Relaxed structures from a DFT study of the reaction O-H* + O-Hf(NMe2)3* → (O)2Hf(NMe2)2* + HNMe2 (later ligand exchange; following O-H* + Hf(NMe2)4 → O-Hf(NMe2)3* + HNMe2; the grafted Hf is bonded to two O of the surface) on hydroxylated monoclinic ZrO2(-111), with 4.5 bridging OH per nm²

They can include metastable forms and reference structures, such as a clean host or a free molecule. Learned potentials proposed many of the starting structures, and made any amorphous part.

A slab (C4H22HfN2O78Zr36), relaxed in r2SCAN+rVV10 with the first 45 atoms held:
143
Lattice="11.9703 0 0 -4.9808 11.1149 0 0 0 27.5" pbc="T T F"
H 0.136 2.003 6.001
H 6.455 5.707 6.001
H 0.808 9.414 6
H 7.439 2.71 6.131
H 1.79 6.416 6.131
H -3.862 10.115 6.135
O -0.314 2.757 6.399
O 6.005 6.461 6.4
O 0.357 10.167 6.4
O 7.946 3.331 6.665
O 2.297 7.037 6.664
O -3.355 10.739 6.665
O 10.665 0.424 7.316
O 5.014 4.129 7.315
O -0.636 7.834 7.316
O 4.15 0.677 7.63
O 8.146 0.699 7.563
Zr 9.684 2.355 7.648
O -1.501 4.382 7.631
O 2.496 4.404 7.561
Zr 4.033 6.059 7.648
O -3.154 8.109 7.562
O 4.819 8.087 7.63
Zr -1.617 9.764 7.648
Zr 3.741 2.632 8.046
Zr -1.91 6.337 8.046
Zr 4.411 10.042 8.046
Zr 6.226 0.108 8.101
Zr 0.575 3.813 8.1
Zr 6.894 7.518 8.101
O 1.75 2.014 8.175
O 8.07 5.719 8.178
O 2.42 9.424 8.178
Zr 0.501 0.4 8.405
Zr 6.821 4.106 8.405
Zr 1.17 7.811 8.405
O 5.89 2.14 8.743
O 0.24 5.845 8.743
O 6.559 9.55 8.743
O -0.659 2.231 9.026
O 5.661 5.936 9.027
O 0.01 9.641 9.027
O 8.57 3.07 9.241
O 2.919 6.775 9.241
O -2.731 10.48 9.24
O 3.797 3.017 9.975
O -1.869 6.675 9.996
O 4.468 10.431 9.999
O 6.687 0.178 10.315
O 1.016 3.898 10.315
O 7.354 7.606 10.336
O 0.242 0.317 10.543
O 6.562 4.022 10.542
O 0.911 7.724 10.543
Zr 5.566 2.021 10.84
Zr -0.095 5.736 10.844
Zr 6.208 9.463 10.886
O 4.254 0.457 11.031
O 4.916 7.88 11.027
O -1.396 4.158 11.129
Zr -0.28 2.335 11.173
Zr 6.045 6.046 11.164
Zr 0.4 9.745 11.164
Zr -2.669 10.928 11.219
Zr 8.6 3.535 11.289
Zr 2.969 7.27 11.254
O 9.754 1.739 11.445
O 4.091 5.445 11.392
O -1.57 9.116 11.37
Zr 8.449 0.153 11.622
Zr 2.789 3.89 11.556
Zr -2.887 7.561 11.598
O 1.821 1.854 11.814
O 8.089 5.553 11.913
O 2.463 9.287 11.883
O 7.298 1.982 12.064
O 1.648 5.702 12.097
O -3.997 9.421 12.134
O 4.536 2.93 12.413
O -1.103 6.612 12.44
O 5.25 10.335 12.495
O 6.069 6.507 13.198
O 0.414 10.131 13.185
O -0.129 2.726 13.266
O 3.305 7.344 13.38
O -2.303 11.054 13.366
O 8.879 3.634 13.521
O 8.085 0.042 13.719
O 2.433 3.729 13.657
O -3.238 7.452 13.68
Zr 1.623 1.709 13.877
Zr 2.176 9.175 14.013
Zr 7.78 5.473 14.06
Zr 2.131 5.795 14.316
Zr -3.539 9.485 14.336
Zr 7.637 2.014 14.405
Zr 4.541 3.248 14.366
O 6.535 3.854 14.411
Zr -1.069 6.969 14.377
O 0.937 7.577 14.368
O 0.318 0.241 14.47
Zr 5.276 10.69 14.546
O 5.648 1.412 14.566
Zr -1.304 3.69 14.708
O 0.191 5.165 14.735
O -1.476 8.897 14.747
O 4.158 5.225 14.75
Zr 4.954 7.248 14.785
O 6.523 8.902 14.844
Zr -0.684 10.933 14.784
O 9.79 1.606 14.86
O 3.99 9.131 15.043
O -2.381 5.501 15.114
O 3.23 1.772 15.16
O 6.659 6.297 15.774
O 1.095 10.067 15.759
O 3.033 6.835 16.034
O -2.522 10.502 16.039
H 1.592 10.779 16.189
H 2.052 0.17 16.421
O 7.717 1.901 16.414
H 7.174 6.844 16.375
H 2.569 7.578 16.437
O -1.153 3.214 16.608
N 5.313 10.894 16.969
H 0.216 0.708 17.117
Hf 9.534 1.806 17.105
H 3.521 9.856 17.401
H 7.237 10.072 17.371
H 4.983 8.892 17.605
C 6.656 10.984 17.556
C 4.558 9.899 17.733
H 11.587 0.027 18.642
H 4.577 10.133 18.806
N 9.346 1.984 19.136
H 7.44 1.105 19.198
H -0.783 2.947 19.427
C 8.178 1.549 19.872
C 10.333 2.588 20.006
H 7.691 2.388 20.389
H 9.916 3.449 20.55
H 8.43 0.8 20.638
H 10.704 1.879 20.762

A slab (C4H22HfN2O78Zr36), relaxed in r2SCAN+rVV10 with the first 45 atoms held:
143
Lattice="11.9703 0 0 -4.9808 11.1149 0 0 0 27.5" pbc="T T F"
H 0.136 2.003 6.001
H 6.455 5.707 6.001
H 0.808 9.414 6
H 7.439 2.71 6.131
H 1.79 6.416 6.131
H -3.862 10.115 6.135
O -0.314 2.757 6.399
O 6.005 6.461 6.4
O 0.357 10.167 6.4
O 7.946 3.331 6.665
O 2.297 7.037 6.664
O -3.355 10.739 6.665
O 10.665 0.424 7.316
O 5.014 4.129 7.315
O -0.636 7.834 7.316
O 4.15 0.677 7.63
O 8.146 0.699 7.563
Zr 9.684 2.355 7.648
O -1.501 4.382 7.631
O 2.496 4.404 7.561
Zr 4.033 6.059 7.648
O -3.154 8.109 7.562
O 4.819 8.087 7.63
Zr -1.617 9.764 7.648
Zr 3.741 2.632 8.046
Zr -1.91 6.337 8.046
Zr 4.411 10.042 8.046
Zr 6.226 0.108 8.101
Zr 0.575 3.813 8.1
Zr 6.894 7.518 8.101
O 1.75 2.014 8.175
O 8.07 5.719 8.178
O 2.42 9.424 8.178
Zr 0.501 0.4 8.405
Zr 6.821 4.106 8.405
Zr 1.17 7.811 8.405
O 5.89 2.14 8.743
O 0.24 5.845 8.743
O 6.559 9.55 8.743
O -0.659 2.231 9.026
O 5.661 5.936 9.027
O 0.01 9.641 9.027
O 8.57 3.07 9.241
O 2.919 6.775 9.241
O -2.731 10.48 9.24
O 3.815 3.026 9.971
O -1.859 6.697 9.994
O 4.46 10.436 9.999
O 6.687 0.179 10.313
O 1.022 3.918 10.304
O 7.354 7.595 10.329
O 6.568 4.01 10.541
O 0.913 7.727 10.54
O 0.241 0.317 10.552
Zr -0.11 5.739 10.831
Zr 5.578 2.013 10.85
Zr 6.205 9.468 10.889
O 4.247 0.476 11.021
O 4.922 7.871 11.005
O -1.41 4.166 11.061
Zr 6.051 6.021 11.116
Zr -0.272 2.339 11.176
Zr 0.399 9.749 11.156
Zr 8.623 3.509 11.288
Zr 2.979 7.323 11.273
Zr -2.676 10.964 11.252
O 4.084 5.468 11.42
O -1.574 9.129 11.386
O 9.764 1.716 11.472
Zr 2.798 3.875 11.521
Zr -2.88 7.572 11.587
Zr 8.449 0.105 11.651
O 1.812 1.892 11.833
O 8.113 5.54 11.889
O 2.418 9.308 11.922
O 7.306 1.953 12.088
O 1.646 5.722 12.091
O -4.001 9.405 12.114
O 4.563 2.985 12.407
O -1.084 6.622 12.456
O 5.176 10.245 12.493
O -0.163 2.846 13.188
O 6.088 6.446 13.157
O 0.355 10.183 13.171
O 3.352 7.372 13.428
O -2.347 11.077 13.386
O 8.905 3.63 13.533
O 2.497 3.784 13.633
O -3.255 7.44 13.677
O 8.167 0.038 13.827
Zr 1.561 1.773 13.979
Zr 7.868 5.45 14.023
O 0.229 0.208 14.233
Zr 2.084 5.789 14.159
Zr 1.971 9.333 14.205
Zr -3.561 9.507 14.294
O 5.628 1.505 14.446
Zr 7.612 2.057 14.401
Zr 4.538 3.29 14.371
O 6.517 3.928 14.435
Zr -1.069 6.993 14.395
O 0.956 7.556 14.419
Zr 5.302 10.766 14.576
Zr 5.071 7.222 14.66
Zr -1.212 3.636 14.826
O 0.224 5.206 14.846
O -1.54 8.911 14.777
O 6.425 8.899 14.768
Zr -0.684 10.967 14.838
O 9.846 1.723 14.966
O 3.937 5.43 15.093
O -2.311 5.474 15.099
O 3.279 1.841 15.164
O 3.792 8.856 15.417
O 0.541 2.554 15.682
O 6.732 6.305 15.735
O 0.944 10.132 15.664
O -2.719 10.564 16.004
H 4.047 9.391 16.211
H 1.088 3.072 16.277
H 7.221 6.915 16.296
H 1.794 0.192 16.403
O 7.611 1.96 16.393
O 4.986 10.798 16.588
Hf 9.306 1.468 17.14
H 8.399 4.418 17.082
N 10.303 3.458 17.165
C 9.304 4.412 17.69
H -2.265 5.433 17.707
H 0.089 2.584 17.998
H 0.091 4.362 17.984
C -0.541 3.469 18.111
H 9.021 4.144 18.716
H -0.911 3.471 19.143
N 9.045 1.253 19.161
H 10.74 0.023 19.35
H 7.271 2.362 19.324
C 9.953 0.466 19.969
C 7.971 1.81 19.956
H 7.403 1.021 20.471
H 4.452 10.754 20.475
H 8.345 2.497 20.732
H 10.439 1.071 20.751

A slab (C4H22HfN2O78Zr36), relaxed in r2SCAN+rVV10 with the first 45 atoms held:
143
Lattice="11.9703 0 0 -4.9808 11.1149 0 0 0 27.5" pbc="T T F"
H 0.136 2.003 6.001
H 6.455 5.707 6.001
H 0.808 9.414 6
H 7.439 2.71 6.131
H 1.79 6.416 6.131
H -3.862 10.115 6.135
O -0.314 2.757 6.399
O 6.005 6.461 6.4
O 0.357 10.167 6.4
O 7.946 3.331 6.665
O 2.297 7.037 6.664
O -3.355 10.739 6.665
O 10.665 0.424 7.316
O 5.014 4.129 7.315
O -0.636 7.834 7.316
O 4.15 0.677 7.63
O 8.146 0.699 7.563
Zr 9.684 2.355 7.648
O -1.501 4.382 7.631
O 2.496 4.404 7.561
Zr 4.033 6.059 7.648
O -3.154 8.109 7.562
O 4.819 8.087 7.63
Zr -1.617 9.764 7.648
Zr 3.741 2.632 8.046
Zr -1.91 6.337 8.046
Zr 4.411 10.042 8.046
Zr 6.226 0.108 8.101
Zr 0.575 3.813 8.1
Zr 6.894 7.518 8.101
O 1.75 2.014 8.175
O 8.07 5.719 8.178
O 2.42 9.424 8.178
Zr 0.501 0.4 8.405
Zr 6.821 4.106 8.405
Zr 1.17 7.811 8.405
O 5.89 2.14 8.743
O 0.24 5.845 8.743
O 6.559 9.55 8.743
O -0.659 2.231 9.026
O 5.661 5.936 9.027
O 0.01 9.641 9.027
O 8.57 3.07 9.241
O 2.919 6.775 9.241
O -2.731 10.48 9.24
O 3.797 3.019 9.974
O -1.869 6.676 9.995
O 4.468 10.432 10
O 6.688 0.178 10.314
O 1.016 3.897 10.314
O 7.354 7.606 10.335
O 0.242 0.317 10.542
O 6.562 4.023 10.542
O 0.912 7.725 10.543
Zr 5.567 2.021 10.84
Zr -0.095 5.735 10.844
Zr 6.208 9.462 10.884
O 4.254 0.457 11.026
O 4.917 7.88 11.024
O -1.395 4.157 11.129
Zr -0.281 2.335 11.175
Zr 6.045 6.046 11.165
Zr 0.4 9.746 11.164
Zr -2.668 10.929 11.219
Zr 8.599 3.534 11.29
Zr 2.97 7.269 11.254
O 9.755 1.738 11.447
O 4.092 5.444 11.394
O -1.569 9.117 11.371
Zr 8.446 0.156 11.624
Zr 2.789 3.89 11.555
Zr -2.886 7.562 11.597
O 1.82 1.854 11.814
O 8.09 5.552 11.913
O 2.464 9.288 11.883
O 7.298 1.983 12.06
O 1.649 5.703 12.095
O -3.997 9.422 12.133
O 4.531 2.922 12.413
O -1.103 6.613 12.437
O 5.251 10.335 12.496
O 6.071 6.515 13.195
O 0.418 10.141 13.184
O -0.13 2.721 13.269
O 3.307 7.343 13.377
O -2.3 11.054 13.364
O 8.885 3.628 13.524
O 8.086 0.049 13.721
O 2.432 3.731 13.657
O -3.238 7.455 13.678
Zr 1.623 1.709 13.877
Zr 2.177 9.178 14.012
Zr 7.782 5.475 14.058
Zr 2.132 5.796 14.313
Zr -3.534 9.485 14.334
Zr 7.642 2.025 14.417
Zr 4.542 3.25 14.366
O 6.532 3.862 14.382
Zr -1.067 6.971 14.374
O 0.938 7.579 14.358
O 0.323 0.237 14.469
Zr 5.281 10.685 14.54
O 5.655 1.419 14.593
Zr -1.301 3.695 14.714
O 0.191 5.171 14.732
O -1.473 8.899 14.744
O 4.159 5.226 14.752
Zr 4.955 7.247 14.783
Zr -0.683 10.936 14.785
O 9.802 1.585 14.886
O 6.527 8.901 14.852
O 3.992 9.131 15.037
O -2.381 5.507 15.113
O 3.231 1.772 15.157
O 6.661 6.297 15.774
O 1.089 10.054 15.759
O 3.032 6.837 16.031
O -2.515 10.502 16.038
H 1.579 10.748 16.221
H 7.177 6.871 16.347
H 2.06 0.171 16.423
O 7.744 2.023 16.413
H 2.568 7.579 16.436
O -1.154 3.232 16.604
N 5.309 10.881 16.997
Hf 9.556 1.794 17.111
H 0.209 0.708 17.152
H 7.252 10.059 17.302
H 3.532 9.805 17.394
H 5.007 8.848 17.535
C 6.668 10.953 17.555
C 4.571 9.842 17.719
H 8.601 3.76 18.369
H 6.655 11.047 18.648
H 4.593 10.014 18.801
N 9.4 1.948 19.146
C 8.809 3.266 19.333
H 7.846 3.216 19.862
H 9.478 3.94 19.887
H 10.15 0.351 20.275
C 9.683 1.328 20.412
H 8.77 1.178 21.009
H 10.367 1.939 21.021

A slab (C4H22HfN2O78Zr36), relaxed in r2SCAN+rVV10 with the first 45 atoms held:
143
Lattice="11.9703 0 0 -4.9808 11.1149 0 0 0 27.5" pbc="T T F"
H 0.136 2.003 6.001
H 6.455 5.707 6.001
H 0.808 9.414 6
H 7.439 2.71 6.131
H 1.79 6.416 6.131
H -3.862 10.115 6.135
O -0.314 2.757 6.399
O 6.005 6.461 6.4
O 0.357 10.167 6.4
O 7.946 3.331 6.665
O 2.297 7.037 6.664
O -3.355 10.739 6.665
O 10.665 0.424 7.316
O 5.014 4.129 7.315
O -0.636 7.834 7.316
O 4.15 0.677 7.63
O 8.146 0.699 7.563
Zr 9.684 2.355 7.648
O -1.501 4.382 7.631
O 2.496 4.404 7.561
Zr 4.033 6.059 7.648
O -3.154 8.109 7.562
O 4.819 8.087 7.63
Zr -1.617 9.764 7.648
Zr 3.741 2.632 8.046
Zr -1.91 6.337 8.046
Zr 4.411 10.042 8.046
Zr 6.226 0.108 8.101
Zr 0.575 3.813 8.1
Zr 6.894 7.518 8.101
O 1.75 2.014 8.175
O 8.07 5.719 8.178
O 2.42 9.424 8.178
Zr 0.501 0.4 8.405
Zr 6.821 4.106 8.405
Zr 1.17 7.811 8.405
O 5.89 2.14 8.743
O 0.24 5.845 8.743
O 6.559 9.55 8.743
O -0.659 2.231 9.026
O 5.661 5.936 9.027
O 0.01 9.641 9.027
O 8.57 3.07 9.241
O 2.919 6.775 9.241
O -2.731 10.48 9.24
O 3.806 2.992 9.99
O -1.861 6.726 9.986
O 4.464 10.414 9.996
O 6.693 0.197 10.331
O 1.032 3.899 10.304
O 7.348 7.608 10.335
O 0.242 0.314 10.545
O 6.573 4.009 10.55
O 0.908 7.726 10.546
Zr 5.564 2.018 10.837
Zr -0.092 5.741 10.838
Zr 6.211 9.455 10.898
O 4.242 0.469 11.035
O -1.406 4.177 11.007
O 4.913 7.868 11.048
Zr -0.268 2.332 11.151
Zr 6.039 6.039 11.167
Zr 0.39 9.757 11.166
Zr 8.638 3.57 11.256
Zr 2.965 7.245 11.26
Zr -2.689 10.963 11.264
O 9.734 1.744 11.426
O 4.085 5.42 11.384
O -1.565 9.141 11.418
Zr 8.499 0.114 11.62
Zr 2.779 3.856 11.574
Zr -2.89 7.578 11.592
O 1.798 1.874 11.856
O 8.093 5.581 11.893
O 2.445 9.275 11.898
O 7.315 1.973 12.137
O 1.639 5.681 12.093
O -4.008 9.419 12.14
O -1.137 6.583 12.435
O 4.6 2.915 12.45
O 5.242 10.334 12.482
O -0.224 2.8 13.142
O 6.062 6.433 13.207
O 0.423 10.246 13.188
O 8.955 3.697 13.443
O 3.308 7.294 13.382
O -2.429 11.069 13.432
O 2.459 3.745 13.663
O -3.24 7.459 13.704
O 8.129 0.014 13.757
Zr 1.516 1.824 14.033
Zr 2.142 9.151 14.015
Zr 7.822 5.489 14.051
Zr 7.74 2.042 14.19
Zr 2.12 5.764 14.315
O 0.911 7.579 14.26
Zr 4.623 3.232 14.401
Zr -1.091 6.985 14.364
Zr -3.569 9.51 14.366
O 6.651 3.835 14.501
O 0.21 0.252 14.697
O 6.448 8.846 14.735
O -1.48 8.934 14.711
Zr 5.158 10.578 14.664
O 5.857 1.447 14.832
Zr -1.241 3.682 14.753
O 0.162 5.247 14.761
O 4.194 5.179 14.798
Zr 4.942 7.189 14.79
Zr -0.698 10.943 14.796
O 9.699 1.737 14.973
O 3.351 1.746 15.095
O 3.892 9.023 15.105
O -2.363 5.483 15.161
O 0.503 2.685 15.594
O 6.688 6.3 15.783
O 1.016 9.953 15.765
O 2.956 6.748 16.043
O -2.553 10.469 16.079
H 7.184 6.917 16.33
H 1.551 10.548 16.302
H 2.516 7.512 16.432
H 1.967 0.036 16.599
Hf -0.551 1.349 16.698
O 5.335 10.883 16.652
H 8.419 2.436 17.017
N 10.369 3.245 17.088
H 8.475 4.204 17.249
C 8.965 3.254 17.498
H 0.164 4.308 17.543
H -1.328 5.246 17.737
H 1.994 2.694 17.813
C -0.875 4.254 17.87
N 0.846 0.963 18.139
H 2.903 1.324 18.469
C 1.938 1.852 18.504
H 8.866 3.105 18.582
H 6.985 10.243 18.708
H -0.893 4.021 18.942
H -3.224 10.333 18.915
C -4.162 10.899 18.995
H 1.817 2.241 19.524
H 0.689 0.062 20.05

A slab (C4H22HfN2O78Zr36), relaxed in r2SCAN+rVV10 with the first 45 atoms held:
143
Lattice="11.9703 0 0 -4.9808 11.1149 0 0 0 27.5" pbc="T T F"
H 0.136 2.003 6.001
H 6.455 5.707 6.001
H 0.808 9.414 6
H 7.439 2.71 6.131
H 1.79 6.416 6.131
H -3.862 10.115 6.135
O -0.314 2.757 6.399
O 6.005 6.461 6.4
O 0.357 10.167 6.4
O 7.946 3.331 6.665
O 2.297 7.037 6.664
O -3.355 10.739 6.665
O 10.665 0.424 7.316
O 5.014 4.129 7.315
O -0.636 7.834 7.316
O 4.15 0.677 7.63
O 8.146 0.699 7.563
Zr 9.684 2.355 7.648
O -1.501 4.382 7.631
O 2.496 4.404 7.561
Zr 4.033 6.059 7.648
O -3.154 8.109 7.562
O 4.819 8.087 7.63
Zr -1.617 9.764 7.648
Zr 3.741 2.632 8.046
Zr -1.91 6.337 8.046
Zr 4.411 10.042 8.046
Zr 6.226 0.108 8.101
Zr 0.575 3.813 8.1
Zr 6.894 7.518 8.101
O 1.75 2.014 8.175
O 8.07 5.719 8.178
O 2.42 9.424 8.178
Zr 0.501 0.4 8.405
Zr 6.821 4.106 8.405
Zr 1.17 7.811 8.405
O 5.89 2.14 8.743
O 0.24 5.845 8.743
O 6.559 9.55 8.743
O -0.659 2.231 9.026
O 5.661 5.936 9.027
O 0.01 9.641 9.027
O 8.57 3.07 9.241
O 2.919 6.775 9.241
O -2.731 10.48 9.24
O 3.797 3.017 9.975
O -1.869 6.675 9.996
O 4.468 10.431 9.999
O 6.688 0.179 10.315
O 1.016 3.898 10.314
O 7.354 7.606 10.336
O 0.242 0.317 10.542
O 6.562 4.022 10.542
O 0.911 7.724 10.543
Zr 5.566 2.021 10.84
Zr -0.095 5.736 10.845
Zr 6.208 9.462 10.886
O 4.255 0.457 11.03
O 4.917 7.88 11.026
O -1.396 4.158 11.128
Zr -0.281 2.335 11.173
Zr 6.045 6.046 11.165
Zr 0.4 9.745 11.164
Zr -2.669 10.928 11.219
Zr 8.6 3.536 11.29
Zr 2.969 7.269 11.254
O 9.755 1.739 11.446
O 4.091 5.444 11.392
O -1.57 9.116 11.37
Zr 8.449 0.153 11.622
Zr 2.789 3.89 11.556
Zr -2.886 7.561 11.598
O 1.82 1.853 11.814
O 8.089 5.553 11.913
O 2.463 9.287 11.883
O 7.298 1.982 12.065
O 1.648 5.703 12.097
O -3.997 9.421 12.133
O 4.535 2.93 12.412
O -1.102 6.612 12.44
O 5.249 10.335 12.493
O 6.069 6.508 13.198
O 0.415 10.132 13.184
O -0.129 2.726 13.267
O 3.306 7.344 13.379
O -2.303 11.053 13.365
O 8.88 3.634 13.52
O 8.085 0.042 13.717
O 2.433 3.729 13.657
O -3.239 7.453 13.679
Zr 1.623 1.709 13.877
Zr 2.175 9.176 14.013
Zr 7.78 5.474 14.06
Zr 2.133 5.795 14.315
Zr -3.54 9.485 14.335
Zr 7.638 2.015 14.404
Zr 4.541 3.248 14.367
O 6.536 3.854 14.409
Zr -1.068 6.969 14.377
O 0.938 7.577 14.369
O 0.318 0.241 14.466
Zr 5.275 10.69 14.545
O 5.649 1.413 14.568
Zr -1.303 3.691 14.709
O 0.191 5.166 14.736
O -1.476 8.897 14.747
O 4.158 5.225 14.75
Zr 4.954 7.25 14.786
O 6.522 8.902 14.842
Zr -0.685 10.932 14.785
O 9.79 1.607 14.86
O 3.989 9.132 15.043
O -2.38 5.502 15.114
O 3.23 1.771 15.16
O 6.659 6.298 15.773
O 1.094 10.066 15.759
O 3.038 6.836 16.034
O -2.523 10.501 16.037
H 1.59 10.776 16.192
H 2.052 0.168 16.422
O 7.718 1.906 16.414
H 7.175 6.839 16.378
H 2.577 7.579 16.438
O -1.152 3.215 16.608
N 5.316 10.893 16.965
H 0.207 0.738 17.111
Hf 9.534 1.804 17.104
H 3.541 9.828 17.404
H 7.253 10.102 17.373
H 5.02 8.887 17.604
C 6.659 11.007 17.552
C 4.579 9.888 17.733
H 11.587 0.052 18.638
H 4.598 10.124 18.805
N 9.341 1.967 19.136
H 7.393 1.184 19.191
H -0.746 2.845 19.44
C 8.16 1.566 19.871
C 10.356 2.513 20.014
H 7.721 2.41 20.423
H 8.382 0.778 20.607
H 9.979 3.38 20.576
H 10.698 1.773 20.754
